Relaxed point defects in Li3MgAl7BeTe8Sb4 (P1)

Each is one defect in a periodic cell, named by the atoms that it adds and removes. Nearby atoms may have rearranged, and its site needn't be the most stable one. Unless it was free, the lattice is the bulk crystal's, which may come from another functional.

Te in place of one Mg atom (Al14Be2Li6MgSb8Te17, charge +1, atomic moments summing to 0.6 μB), relaxed in r2SCAN+rVV10:
48
Lattice="-8.5559 0.0065 7.1359 8.5561 0.0021 7.1363 2.1398 11.4427 0.0069" pbc="T T T"
Sb 2.145 5.141 2.437
Te 0.003 8.826 2.517
Te 4.278 8.834 2.517
Te -0.118 1.37 2.664
Al 2.09 2.638 3.243
Al -0.059 6.338 3.3
Al 4.345 6.343 3.301
Li -2.161 10.09 3.426
Li 2.14 10.191 3.434
Be -2.063 2.678 3.486
Te 6.686 2.789 5.807
Te -2.023 2.676 5.948
Te 1.832 2.746 5.934
Sb -4.238 6.393 5.985
Sb -0.05 6.425 5.983
Sb 4.299 6.351 5.986
Te -6.483 2.662 6.112
Te 6.405 10.03 6.136
Te 2.151 10.126 6.16
Te -2.147 10.151 6.181
Al -6.398 5.185 6.908
Al 2.1 5.218 6.925
Al -2.136 5.104 6.954
Al 6.455 5.175 6.98
Al 0.022 8.841 7.046
Al 4.246 8.781 7.05
Li 8.528 1.225 7.131
Mg -4.196 1.384 7.067
Te 4.327 1.879 7.14
Al -4.306 8.817 7.055
Al 8.584 8.818 7.056
Li -0.091 1.183 7.173
Sb 6.422 4.916 9.625
Sb -2.129 4.959 9.605
Sb 2.149 5.087 9.59
Te -0.008 8.838 9.645
Te 4.245 8.811 9.646
Te -0.09 1.379 9.841
Te -4.174 1.41 9.857
Te 4.398 1.355 10.137
Al -0.041 6.346 10.425
Al 4.339 6.327 10.44
Be -2.099 2.685 10.462
Li -2.142 10.193 10.541
Al 2.084 2.642 10.593
Li 2.125 10.188 10.587
Sb 0.009 6.414 13.109
Te 2.141 10.143 13.313

Te in place of one Be atom (Al14BeLi6Mg2Sb8Te17, charge +2), relaxed in r2SCAN+rVV10:
48
Lattice="-8.5559 0.0065 7.1359 8.5561 0.0021 7.1363 2.1398 11.4427 0.0069" pbc="T T T"
Sb 2.095 5.092 2.445
Te 4.247 8.771 2.522
Te 0.004 8.884 2.54
Te -0.275 1.409 2.679
Al -0.047 6.401 3.312
Al 1.88 2.644 3.374
Al 4.214 6.319 3.387
Li -2.139 10.226 3.407
Li 2.155 10.236 3.43
Be -2.15 2.715 3.483
Te -6.52 2.719 6.007
Te -2.087 2.657 5.961
Te 2.106 2.683 6.013
Sb -4.263 6.418 5.99
Sb -0.001 6.406 5.994
Sb 4.299 6.414 6.037
Te -2.124 10.102 6.137
Te 2.147 10.17 6.157
Te 6.44 10.16 6.172
Te 6.578 2.712 6.272
Al -2.14 5.1 6.843
Mg -4.306 1.352 6.903
Al -6.399 5.189 6.924
Al 2.139 5.166 6.906
Li -0.009 1.316 6.959
Al 0.05 8.835 7.036
Al 4.253 8.868 7.045
Mg 4.268 1.354 7.084
Al 6.429 5.239 7.056
Al -4.287 8.83 7.057
Al 8.61 8.876 7.088
Li 8.685 1.217 7.181
Sb -2.111 5.203 9.55
Te -4.762 1.106 9.62
Te 0.329 1.215 9.64
Sb 2.17 5.163 9.565
Te -0.018 8.872 9.644
Te 4.293 8.885 9.639
Sb 6.418 4.982 9.697
Te 4.432 1.438 9.853
Al 4.341 6.408 10.446
Te -2.118 2.488 10.528
Al 2.277 2.732 10.535
Al 0.067 6.42 10.526
Li -2.194 10.057 10.612
Li 2.142 10.101 10.642
Sb -0.001 6.449 13.183
Te 2.17 10.178 13.329

Te in place of one Be atom (Al14BeLi6Mg2Sb8Te17, charge +1, atomic moments summing to 0.6 μB), relaxed in r2SCAN+rVV10:
48
Lattice="-8.5559 0.0065 7.1359 8.5561 0.0021 7.1363 2.1398 11.4427 0.0069" pbc="T T T"
Sb 2.075 5.081 2.423
Te 4.27 8.772 2.525
Te -0.001 8.88 2.531
Sb -2.131 4.984 2.579
Te -0.224 1.397 2.74
Al -0.047 6.401 3.325
Al 1.963 2.614 3.354
Al 4.197 6.305 3.37
Li -2.152 10.223 3.404
Li 2.168 10.223 3.386
Be -2.108 2.717 3.5
Te -6.584 2.684 5.991
Te -2.166 2.679 5.973
Te 2.053 2.718 5.999
Sb -4.297 6.422 5.986
Sb -0.014 6.422 6.006
Sb 4.295 6.384 6.031
Te -2.157 10.13 6.148
Te 2.133 10.125 6.108
Te 6.403 10.146 6.175
Te 6.424 2.664 6.343
Li -0.058 1.3 6.824
Al -2.161 5.124 6.845
Al -6.436 5.168 6.896
Al 2.125 5.176 6.929
Mg -4.364 1.38 7.015
Al 4.231 8.83 7.032
Al 0.021 8.856 7.043
Mg 4.144 1.332 7.13
Al 6.411 5.175 7.072
Al -4.314 8.834 7.059
Al 8.577 8.851 7.076
Li 8.575 1.268 7.23
Te 0.528 1.078 9.435
Sb -2.123 5.257 9.519
Sb 2.129 5.132 9.59
Te 4.3 8.832 9.626
Te -4.586 1.191 9.73
Te 0.039 8.95 9.65
Te 4.494 1.437 9.879
Al 4.319 6.364 10.445
Al 2.281 2.661 10.506
Al 0.027 6.475 10.482
Te -1.649 2.662 10.596
Li -2.182 10.105 10.597
Li 2.212 10.139 10.664
Sb -0.043 6.428 13.156
Te 2.135 10.197 13.354

Te in place of one Al atom (Al13Be2Li6Mg2Sb8Te17, charge +1), relaxed in r2SCAN+rVV10:
48
Lattice="-8.5559 0.0065 7.1359 8.5561 0.0021 7.1363 2.1398 11.4427 0.0069" pbc="T T T"
Te -0.181 1.398 2.528
Sb 2.148 5.001 2.543
Te 0.02 8.826 2.533
Te 4.256 8.847 2.527
Al -0.019 6.333 3.28
Al 4.307 6.351 3.289
Al 2.083 2.436 3.362
Be -2.104 2.675 3.42
Li -2.094 10.26 3.394
Li 2.129 10.271 3.415
Te 2.02 1.973 5.894
Te -2.029 2.674 5.876
Te 6.444 2.704 5.889
Te -6.472 2.683 6.028
Sb -4.243 6.41 6.031
Sb -0.19 6.509 5.996
Sb 4.472 6.581 5.997
Te -2.145 10.163 6.148
Te 2.101 10.14 6.165
Te 6.501 10.109 6.159
Te 2.164 5.126 6.897
Mg 4.379 1.336 7.047
Li 8.483 1.332 7.001
Mg -4.199 1.416 6.986
Al -2.178 5.023 7.001
Al -6.389 5.138 6.982
Al 6.447 5.062 7
Al 8.629 8.8 7.069
Al -4.3 8.857 7.063
Al 0.006 8.904 7.116
Al 4.271 8.985 7.105
Li -0.171 1.228 7.157
Te -4.135 1.417 9.74
Sb -2.145 4.958 9.655
Sb 6.422 4.954 9.65
Te -0.014 8.914 9.705
Te 4.278 8.937 9.696
Te -0.107 1.458 9.808
Te 4.367 1.465 9.816
Sb 2.151 5.253 9.789
Al 2.104 2.653 10.494
Al -0.131 6.436 10.482
Al 4.426 6.453 10.476
Li -2.184 10.264 10.545
Be -2.121 2.69 10.575
Li 2.129 10.294 10.603
Sb 0.008 6.375 13.173
Te 2.152 10.165 13.317

Te in place of one Al atom (Al13Be2Li6Mg2Sb8Te17, charge +2, atomic moments summing to 0.5 μB), relaxed in r2SCAN+rVV10:
48
Lattice="-8.5559 0.0065 7.1359 8.5561 0.0021 7.1363 2.1398 11.4427 0.0069" pbc="T T T"
Sb 2.139 5.095 2.478
Te 4.258 8.846 2.523
Te -0.014 8.897 2.556
Te -0.12 1.414 2.659
Sb -2.137 5.021 2.736
Al 4.344 6.35 3.249
Al 0.033 6.427 3.343
Be -2.109 2.636 3.419
Al 2.096 2.603 3.376
Li -2.144 10.265 3.435
Li 2.146 10.254 3.438
Te 6.562 2.294 5.761
Te -2.059 2.708 5.886
Te -6.477 2.633 6.032
Te 2.125 2.634 6.034
Sb -4.25 6.412 6.03
Sb -0.024 6.404 6.029
Sb 4.103 6.544 5.963
Te 6.41 10.111 6.134
Te -2.134 10.14 6.16
Te 2.124 10.178 6.169
Li -0.034 1.338 7.047
Mg -4.2 1.386 7.007
Al -6.355 5.082 6.959
Al -2.143 5.081 6.98
Al 2.091 5.085 6.96
Te 6.401 5.117 6.966
Mg 4.333 1.327 7.058
Al 0.026 8.848 7.061
Al -4.298 8.853 7.063
Al 4.234 8.946 7.12
Al 8.585 8.927 7.111
Li 8.611 1.246 7.152
Sb 2.135 5.099 9.616
Te -0.092 1.382 9.728
Sb -2.149 4.893 9.654
Te -0.016 8.843 9.66
Te 4.277 8.902 9.699
Te -4.215 1.4 9.773
Te 4.378 1.445 9.818
Al -0.078 6.346 10.379
Be -2.124 2.585 10.482
Al 2.085 2.607 10.51
Al 4.245 6.427 10.482
Li -2.155 10.218 10.508
Li 2.103 10.24 10.557
Sb 0.163 6.519 13.101
Te 2.149 10.153 13.288

Sb in place of one Li atom (Al14Be2Li5Mg2Sb9Te16, charge -2), loosely relaxed in r2SCAN+rVV10:
48
Lattice="-8.5559 0.0065 7.1359 8.5561 0.0021 7.1363 2.1398 11.4427 0.0069" pbc="T T T"
Sb 2.039 4.882 2.498
Te 4.219 8.555 2.546
Te -0.008 8.795 2.591
Sb 3.278 0.167 2.708
Te -0.537 1.266 2.716
Al 1.81 2.256 3.289
Al 4.327 6.04 3.292
Al -0.03 6.291 3.349
Li 2.19 10.139 3.44
Be -2.321 2.656 3.482
Te -2.214 2.583 5.94
Te -6.44 2.62 6.049
Te 2.068 2.593 5.997
Te 6.621 2.619 5.986
Sb 0.008 6.33 6.042
Sb 4.344 6.286 5.998
Sb -4.203 6.318 6.053
Te -2.091 10.031 6.096
Te 6.508 10.031 6.106
Te 2.201 10.091 6.188
Mg 4.348 1.308 6.897
Al 2.172 5.073 6.922
Al -2.09 4.983 7.016
Al 6.475 5.038 6.992
Al -6.379 5.097 6.974
Al 4.342 8.755 7.012
Li -0.077 1.308 7.061
Al -4.249 8.748 7.109
Al 0.074 8.78 7.102
Al 8.622 8.793 7.136
Li 8.623 1.24 7.247
Mg -4.346 1.19 7.299
Sb 2.157 5.168 9.608
Te 4.256 8.804 9.635
Te 4.258 1.452 9.726
Te -3.777 2.562 9.671
Sb 6.426 4.92 9.661
Sb -1.844 5.106 9.683
Te -0.163 9.071 9.679
Te 0.022 1.359 9.782
Al 2.099 2.676 10.537
Al 4.374 6.323 10.488
Al 0.109 6.635 10.493
Li 6.39 10.233 10.483
Li 2.116 10.193 10.601
Be -1.66 2.834 10.682
Sb 0.043 6.387 13.184
Te 2.204 10.11 13.368

Sb in place of one Li atom (Al14Be2Li5Mg2Sb9Te16, charge -4), loosely relaxed in r2SCAN+rVV10:
48
Lattice="-8.5559 0.0065 7.1359 8.5561 0.0021 7.1363 2.1398 11.4427 0.0069" pbc="T T T"
Li 0.425 1.056 0.327
Sb 1.906 4.784 2.386
Te 0.049 8.827 2.504
Te 4.201 8.025 2.681
Te -0.672 1.221 2.832
Al 1.778 2.134 3.11
Al 4.351 5.425 3.249
Al -0.023 6.321 3.304
Li 2.488 10.101 3.275
Be -2.401 2.694 3.51
Te 2.012 2.556 5.941
Sb 4.356 6.136 5.923
Te -6.367 2.734 5.972
Te -2.222 2.705 5.984
Sb 0.03 6.361 6.001
Te 6.439 10.093 5.974
Te -2.047 10.167 6.017
Te 6.813 2.583 6.105
Sb -4.197 6.64 6.134
Te 2.221 10.077 6.076
Mg 4.385 1.394 6.794
Al 4.331 8.675 6.837
Al 2.16 5.044 6.913
Al -6.338 5.223 6.896
Li -0.107 1.281 7.042
Al 6.507 5.018 7.009
Al -2.134 5.136 7.007
Al 0.041 8.847 6.985
Al 8.553 8.849 7.029
Mg -4.265 1.398 7.451
Al -4.301 9.258 7.515
Sb -3.677 11.362 9.199
Te 4.306 8.772 9.483
Sb -1.692 5.052 9.641
Sb 2.183 5.223 9.604
Te -0.195 9.147 9.572
Te 4.215 1.508 9.651
Sb 6.417 4.95 9.68
Te 0.008 1.328 9.779
Te -3.867 2.531 10.082
Al 0.123 6.715 10.42
Li 6.411 10.251 10.409
Al 2.061 2.725 10.486
Li 2.149 10.124 10.469
Al 4.39 6.357 10.569
Be -1.613 2.842 10.761
Sb 0.013 6.431 13.122
Te 2.097 10.113 13.227

Sb in place of one Li atom (Al14Be2Li5Mg2Sb9Te16, charge -1, atomic moments summing to 0.4 μB), loosely relaxed in r2SCAN+rVV10:
48
Lattice="-8.5559 0.0065 7.1359 8.5561 0.0021 7.1363 2.1398 11.4427 0.0069" pbc="T T T"
Sb 2.061 4.851 2.529
Te 4.126 8.548 2.549
Te -0.459 1.278 2.627
Te -0.072 8.788 2.58
Sb 3.344 0.04 3.021
Al 4.318 6.058 3.321
Al -0.02 6.284 3.34
Al 1.841 2.244 3.387
Be -2.247 2.677 3.411
Li 2.096 10.14 3.433
Li -2.201 10.22 3.437
Te 6.551 2.645 5.909
Te -2.025 2.681 5.855
Sb -4.219 6.325 6.043
Sb 4.329 6.321 6.008
Sb 0.022 6.38 6.034
Te -6.431 2.607 6.065
Te 2.096 2.606 6.056
Te 6.475 10.06 6.137
Te -2.127 10.079 6.205
Te 2.174 10.13 6.188
Al 2.166 5.102 6.935
Mg -4.132 1.328 7
Mg 4.365 1.32 6.988
Al -6.379 5.091 7.001
Al -2.075 5.057 6.996
Al 6.456 5.054 6.97
Al 4.296 8.781 7.029
Li -0.031 1.298 7.1
Li 8.538 1.271 7.124
Al -4.304 8.741 7.115
Al 0.076 8.804 7.136
Al 8.615 8.779 7.122
Te -3.797 2.375 9.504
Sb 6.428 4.936 9.63
Sb 2.163 5.146 9.613
Te 4.238 8.815 9.647
Sb -1.896 5.07 9.668
Te -0.177 9.012 9.711
Te 0.044 1.337 9.8
Te 4.306 1.429 9.793
Al 2.123 2.663 10.544
Al 4.371 6.328 10.475
Al 0.091 6.565 10.497
Be -1.69 2.79 10.601
Li 2.095 10.163 10.605
Sb 0.04 6.366 13.184
Te 2.176 10.111 13.356

Sb in place of one Li atom (Al14Be2Li5Mg2Sb9Te16, charge -3, atomic moments summing to 0.4 μB), loosely relaxed in r2SCAN+rVV10:
48
Lattice="-8.5559 0.0065 7.1359 8.5561 0.0021 7.1363 2.1398 11.4427 0.0069" pbc="T T T"
Li 0.361 1.156 0.284
Sb 1.969 4.816 2.439
Te 0.053 8.804 2.531
Te 4.256 8.263 2.68
Te -0.651 1.248 2.785
Al 1.769 2.185 3.149
Al 4.307 5.743 3.291
Al -0.033 6.3 3.328
Li 2.364 10.135 3.338
Be -2.386 2.71 3.475
Te 2.072 2.558 5.912
Te -2.194 2.701 5.921
Te 6.724 2.575 6.036
Te -6.403 2.734 5.977
Sb 4.341 6.206 5.973
Sb 0.01 6.342 6.027
Te -2.017 10.109 6.026
Te 6.471 10.085 6.013
Sb -4.201 6.579 6.114
Te 2.227 10.094 6.112
Mg 4.377 1.35 6.875
Al 2.156 5.04 6.905
Al -6.345 5.212 6.927
Al 4.345 8.726 6.91
Li -0.086 1.311 7.009
Al 6.491 5.013 6.98
Al -2.154 5.091 7.013
Al 0.096 8.815 7.041
Al 8.583 8.832 7.06
Mg -4.286 1.302 7.218
Al -4.221 9.115 7.367
Sb -3.554 11.445 9.355
Te 4.298 8.803 9.544
Sb 2.144 5.209 9.594
Te -0.167 9.103 9.617
Te 0.035 1.305 9.749
Te 4.219 1.494 9.693
Sb -1.828 4.983 9.677
Sb 6.403 4.954 9.652
Te -3.797 2.36 9.752
Al 0.046 6.648 10.438
Li 6.429 10.241 10.415
Al 2.055 2.717 10.485
Al 4.363 6.359 10.538
Li 2.153 10.131 10.559
Be -1.654 2.735 10.703
Sb 0.016 6.416 13.136
Te 2.148 10.144 13.315

Sb in place of one Mg atom (Al14Be2Li6MgSb9Te16, charge +1), relaxed in r2SCAN+rVV10:
48
Lattice="-8.5559 0.0065 7.1359 8.5561 0.0021 7.1363 2.1398 11.4427 0.0069" pbc="T T T"
Sb 2.142 5.134 2.449
Te 4.253 8.838 2.509
Te -0.01 8.861 2.517
Te -0.106 1.393 2.676
Al 2.08 2.657 3.339
Al 4.341 6.346 3.298
Al -0.04 6.372 3.313
Li -2.15 10.213 3.406
Li 2.134 10.214 3.442
Be -2.041 2.719 3.46
Te -2.067 2.677 5.922
Te 6.612 2.772 5.902
Te 1.901 2.75 6.031
Sb -4.241 6.4 6.005
Sb -0.035 6.415 5.996
Sb 4.292 6.359 5.987
Te 6.43 9.825 6.026
Te -6.456 2.63 6.082
Te -2.14 10.168 6.172
Te 2.151 10.153 6.173
Al -6.383 5.139 6.914
Sb 4.314 1.351 6.975
Al -2.136 5.097 6.96
Al 2.123 5.228 6.955
Al 6.428 5.179 7.011
Al -4.305 8.832 7.048
Al 0.026 8.841 7.042
Li 8.537 1.269 7.137
Mg -4.192 1.385 7.108
Al 4.205 8.765 7.065
Al 8.65 8.755 7.064
Li -0.108 1.252 7.154
Sb -2.132 4.955 9.619
Sb 2.145 5.14 9.613
Te 0.006 8.851 9.642
Sb 6.433 4.969 9.651
Te 4.272 8.85 9.655
Te -0.114 1.401 9.835
Te -4.184 1.432 9.899
Te 4.39 1.485 9.936
Al -0.059 6.364 10.437
Li -2.151 10.198 10.442
Be -2.103 2.7 10.55
Al 4.343 6.36 10.466
Al 2.051 2.678 10.556
Li 2.133 10.213 10.583
Sb 0.018 6.356 13.121
Te 2.139 10.161 13.314

Sb in place of one Be atom (Al14BeLi6Mg2Sb9Te16, charge +3), loosely relaxed in r2SCAN+rVV10:
48
Lattice="-8.5559 0.0065 7.1359 8.5561 0.0021 7.1363 2.1398 11.4427 0.0069" pbc="T T T"
Sb 2.131 5.1 2.435
Te -0.009 8.861 2.535
Te 4.241 8.862 2.509
Te -0.182 1.396 2.647
Al -0.046 6.37 3.277
Al 1.948 2.676 3.415
Al 4.19 6.417 3.393
Li -2.146 10.178 3.437
Be -2.125 2.697 3.462
Li 2.108 10.222 3.456
Te -2.045 2.682 5.941
Te 2.106 2.652 6.044
Sb -4.283 6.423 5.96
Sb 0.017 6.405 5.952
Sb 4.276 6.416 6.04
Te -6.496 2.673 6.055
Te 6.525 2.675 6.192
Te -2.133 10.115 6.165
Te 6.432 10.118 6.165
Te 2.149 10.192 6.172
Al -2.141 5.138 6.789
Mg -4.224 1.359 6.9
Al 2.126 5.146 6.904
Al -6.388 5.166 6.914
Li -0.03 1.313 7.008
Al 6.412 5.226 7.018
Al -4.308 8.831 7.041
Al 0.057 8.827 7
Li 8.65 1.194 7.128
Mg 4.246 1.282 7.108
Al 8.602 8.847 7.089
Al 4.237 8.863 7.057
Sb -2.132 5.337 9.502
Sb 2.169 5.103 9.564
Te -0.041 8.814 9.605
Te 4.269 8.884 9.649
Te 0.088 1.253 9.745
Sb 6.412 4.952 9.659
Te -4.406 1.268 9.756
Te 4.41 1.384 9.868
Al 4.33 6.392 10.422
Sb -2.136 2.72 10.55
Al 0.106 6.394 10.537
Al 2.235 2.685 10.574
Li -2.141 10.057 10.618
Li 2.083 10.036 10.651
Sb 0.004 6.417 13.183
Te 2.141 10.157 13.316

Sb in place of one Be atom (Al14BeLi6Mg2Sb9Te16, charge +1), relaxed in r2SCAN+rVV10:
48
Lattice="-8.5559 0.0065 7.1359 8.5561 0.0021 7.1363 2.1398 11.4427 0.0069" pbc="T T T"
Sb 2.103 5.091 2.446
Te 4.233 8.764 2.531
Te 0.002 8.885 2.537
Sb -2.129 4.984 2.56
Te -0.288 1.416 2.722
Al -0.04 6.399 3.32
Al 1.891 2.63 3.364
Al 4.26 6.297 3.36
Li -2.14 10.25 3.393
Li 2.153 10.245 3.423
Be -2.148 2.729 3.512
Te -6.534 2.729 5.999
Te -2.096 2.68 5.993
Te 2.116 2.696 6.01
Sb -4.26 6.426 5.998
Sb -0.004 6.41 6.003
Sb 4.319 6.406 6.026
Te -2.119 10.105 6.129
Te 2.152 10.157 6.148
Te 6.566 2.695 6.191
Te 6.436 10.184 6.186
Mg -4.325 1.366 6.908
Al -2.142 5.123 6.901
Al -6.405 5.198 6.921
Al 2.148 5.179 6.909
Li 0.005 1.317 6.958
Al 6.434 5.184 7.048
Al 0.053 8.84 7.047
Al 4.26 8.855 7.042
Mg 4.297 1.395 7.105
Al -4.286 8.84 7.067
Al 8.605 8.875 7.081
Li 8.642 1.263 7.214
Te -4.832 1.05 9.583
Te 0.365 1.199 9.615
Sb -2.096 5.133 9.577
Sb 2.165 5.174 9.572
Te 4.306 8.869 9.637
Te 0.007 8.902 9.656
Te 4.442 1.469 9.875
Sb -2.151 2.388 10.464
Al 2.25 2.726 10.519
Al 0.032 6.426 10.502
Al 4.348 6.397 10.452
Li -2.204 10.046 10.614
Li 2.185 10.135 10.642
Sb -0.013 6.45 13.173
Te 2.168 10.198 13.343

Sb in place of one Be atom (Al14BeLi6Mg2Sb9Te16, charge +2, atomic moments summing to 0.6 μB), relaxed in r2SCAN+rVV10:
48
Lattice="-8.5559 0.0065 7.1359 8.5561 0.0021 7.1363 2.1398 11.4427 0.0069" pbc="T T T"
Sb 2.11 5.098 2.441
Te 4.238 8.81 2.517
Te -0.003 8.871 2.537
Te -0.243 1.397 2.683
Al -0.049 6.385 3.302
Al 1.899 2.66 3.399
Al 4.222 6.355 3.375
Li -2.14 10.216 3.412
Li 2.135 10.225 3.435
Be -2.143 2.711 3.49
Te -6.517 2.704 6.032
Te -2.074 2.673 5.969
Te 2.105 2.679 6.034
Sb -4.271 6.42 5.976
Sb 0.004 6.409 5.981
Sb 4.301 6.408 6.031
Te -2.125 10.108 6.144
Te 6.551 2.677 6.185
Te 2.157 10.167 6.153
Te 6.44 10.152 6.179
Al -2.142 5.126 6.844
Mg -4.282 1.356 6.911
Al -6.4 5.187 6.918
Al 2.137 5.17 6.909
Li -0.011 1.305 6.978
Al 6.426 5.198 7.028
Al 0.058 8.836 7.027
Al 4.255 8.855 7.046
Mg 4.273 1.344 7.1
Al -4.292 8.829 7.052
Al 8.607 8.86 7.087
Li 8.649 1.224 7.173
Sb -2.116 5.246 9.533
Sb 2.163 5.15 9.571
Te 0 8.884 9.635
Te 4.297 8.873 9.639
Te -4.652 1.148 9.684
Te 0.246 1.223 9.682
Sb 6.421 4.964 9.675
Te 4.418 1.427 9.867
Al 4.343 6.392 10.434
Sb -2.147 2.565 10.494
Al 0.065 6.431 10.514
Al 2.242 2.717 10.551
Li -2.175 10.037 10.624
Li 2.156 10.09 10.652
Sb -0.007 6.436 13.173
Te 2.161 10.174 13.333

Li in place of one Te atom (Al14Be2Li7Mg2Sb8Te15, charge +1), relaxed in r2SCAN+rVV10:
48
Lattice="-8.5559 0.0065 7.1359 8.5561 0.0021 7.1363 2.1398 11.4427 0.0069" pbc="T T T"
Sb 2.251 5.163 2.382
Te 0.042 1.412 2.584
Te 0.038 8.863 2.564
Al 4.451 6.668 2.858
Li 2.55 9.885 3.056
Be -2.031 2.698 3.332
Al 0.025 6.309 3.275
Al 2.239 2.685 3.38
Li -2.279 10.08 3.52
Li -1.754 0.08 4.275
Sb 4.412 6.465 5.71
Te -1.992 2.544 5.837
Te 6.564 2.654 5.88
Te -6.414 2.569 5.986
Te 2.17 2.65 6.029
Sb -4.145 6.272 5.991
Sb 0.062 6.317 5.963
Te 2.212 10.083 6.019
Te 6.528 10.104 6.094
Te -2.177 9.967 6.372
Al 6.457 5.109 6.824
Al 2.315 5.188 6.798
Al -2.024 4.972 6.916
Al -6.342 5.062 6.852
Li 8.572 1.202 7.01
Mg -4.178 1.31 7.034
Mg 4.43 1.347 6.992
Al 0.115 8.747 7.035
Al 4.36 8.777 6.978
Li 0.066 1.236 7.076
Al 8.669 8.756 7.058
Al -4.169 8.402 7.622
Sb 6.47 4.972 9.524
Sb 2.274 5.081 9.509
Sb -2.086 4.939 9.567
Te 4.209 8.816 9.576
Te 0.045 8.806 9.65
Te 4.471 1.323 9.798
Te -4.124 1.382 9.807
Te -0.047 1.358 9.777
Al 0.051 6.281 10.377
Al 4.411 6.343 10.435
Li -2.158 10.131 10.431
Al 2.172 2.593 10.462
Be -2.056 2.665 10.559
Li 2.167 10.216 10.801
Sb 0.079 6.349 13.078
Te 2.409 9.931 13.631

Li in place of one Te atom (Al14Be2Li7Mg2Sb8Te15, charge +3), relaxed in r2SCAN+rVV10:
48
Lattice="-8.5559 0.0065 7.1359 8.5561 0.0021 7.1363 2.1398 11.4427 0.0069" pbc="T T T"
Sb 2.16 5.113 2.419
Te 0.151 8.874 2.511
Te 0.015 1.27 2.672
Al -0.028 6.358 3.307
Al 2.158 2.596 3.392
Be -1.945 2.658 3.384
Al 4.451 5.774 3.494
Li 2.5 8.98 3.832
Li 0.261 11.39 4.237
Al -4.185 8.899 5.76
Te -1.96 2.671 5.863
Te 6.601 2.667 5.864
Te 2.182 2.649 6.035
Te -6.389 2.68 6.026
Sb -4.122 6.298 5.957
Sb 0.088 6.385 5.976
Te -1.925 10.243 6.038
Sb 4.412 6.427 6.072
Te 2.231 10.161 6.273
Te 6.514 10.152 6.266
Al -1.989 5.07 6.939
Al 2.23 5.128 6.894
Al 6.56 5.062 6.908
Al -6.325 5.166 6.879
Mg -4.141 1.488 7.05
Mg 4.46 1.451 7.05
Al 8.742 8.816 7.012
Li 0.055 1.382 7.116
Al 0.087 8.773 7.073
Li 8.616 1.453 7.151
Al 4.369 8.87 7.153
Sb 6.551 4.889 9.549
Sb 2.179 5.028 9.545
Sb -1.944 4.839 9.586
Te -0.221 8.805 9.646
Te -0.018 1.295 9.777
Te -4.12 1.432 9.805
Te 4.477 1.42 9.818
Te 4.163 8.685 9.803
Li 6.372 10.162 10.271
Al 4.407 6.104 10.421
Al 0.056 6.331 10.447
Al 2.142 2.563 10.51
Be -1.986 2.568 10.559
Li 1.939 10.18 10.608
Li -2.157 10.341 10.659
Sb 0.09 6.411 13.114
Te 2.245 10.284 13.361

Li in place of one Te atom (Al14Be2Li7Mg2Sb8Te15, charge -1), relaxed in r2SCAN+rVV10:
48
Lattice="-8.5559 0.0065 7.1359 8.5561 0.0021 7.1363 2.1398 11.4427 0.0069" pbc="T T T"
Te 0.199 8.795 2.449
Sb 2.317 5.113 2.464
Te -0.034 1.344 2.631
Li 2.851 9.343 3.06
Al 4.398 6.828 3.163
Al 0.077 6.258 3.298
Al 2.187 2.62 3.358
Be -2.025 2.694 3.402
Li 0.405 11.221 4.234
Te 6.56 2.631 5.895
Te -1.982 2.68 5.892
Sb 4.401 6.293 5.916
Te -1.833 10.197 5.928
Te 2.166 2.611 6.039
Sb 0.089 6.318 5.998
Te 6.487 10.043 6.036
Te -6.361 2.647 6.061
Sb -4.133 6.591 6.14
Te 2.324 10.044 6.053
Al 2.278 5.119 6.938
Al -6.259 5.185 6.923
Al 8.714 8.793 6.929
Li 8.578 1.229 7.031
Mg -4.1 1.331 7.04
Mg 4.423 1.284 6.965
Al -2.088 5.111 6.982
Al 6.48 5.051 6.962
Al 4.401 8.675 7.025
Al 0.152 8.783 6.962
Li 0.042 1.24 7.06
Al -4.063 9.053 7.63
Sb -2.215 4.953 9.64
Sb 6.463 4.977 9.637
Sb 2.23 5.096 9.627
Te -0.141 8.775 9.575
Te 4.216 8.819 9.615
Te -4.164 1.263 9.83
Te -0.063 1.397 9.769
Te 4.447 1.396 9.77
Li -2.599 9.818 10.128
Li 6.436 10.097 10.328
Al -0.045 6.249 10.408
Al 2.148 2.603 10.533
Be -2.101 2.656 10.553
Al 4.394 6.363 10.583
Li 2.024 10.192 10.568
Sb 0.068 6.322 13.12
Te 2.256 10.102 13.281

Li in place of one Te atom (Al14Be2Li7Mg2Sb8Te15, charge -3), relaxed in r2SCAN+rVV10:
48
Lattice="-8.5559 0.0065 7.1359 8.5561 0.0021 7.1363 2.1398 11.4427 0.0069" pbc="T T T"
Te -0.092 8.882 2.432
Sb 2.135 5.1 2.54
Te -0.121 1.418 2.702
Te 4.227 8.832 2.668
Al -0.084 6.421 3.325
Al 2.065 2.62 3.529
Be -2.132 2.695 3.484
Al 4.32 6.295 3.511
Li -2.139 10.211 3.547
Li 1.992 10.223 3.566
Li 6.33 10.124 4.811
Te -2.041 2.719 5.979
Te 6.396 2.655 6.008
Te -6.441 2.602 6.111
Sb -4.291 6.412 6.082
Sb 0.006 6.403 6.063
Te 2.206 2.542 6.163
Sb 4.28 6.503 6.164
Sb 8.528 6.53 6.17
Te -2.098 10.085 6.327
Te 2.282 10.141 6.303
Al 2.184 5.09 6.923
Al 4.936 9.168 6.922
Al 7.856 9.294 6.863
Mg 4.432 0.654 6.99
Al -6.49 5.143 6.963
Al 6.412 5.111 6.956
Al -2.144 5.15 7.029
Li -0.007 1.292 7.118
Li 8.472 1.286 7.095
Mg -4.17 1.392 7.093
Al 0.215 8.835 7.134
Al -4.444 8.862 7.121
Li -2.143 10.16 9.034
Sb 2.139 5.117 9.642
Te 4.344 8.882 9.616
Sb -2.153 4.945 9.705
Sb 6.402 4.962 9.668
Te -0.089 1.417 9.848
Te 0.023 8.811 9.798
Te -4.199 1.332 9.926
Te 4.383 1.402 9.861
Al 4.335 6.417 10.485
Al 2.145 2.628 10.571
Al -0.049 6.276 10.65
Be -2.072 2.672 10.699
Li 2.234 10.226 10.689
Te 2.047 10.139 13.417
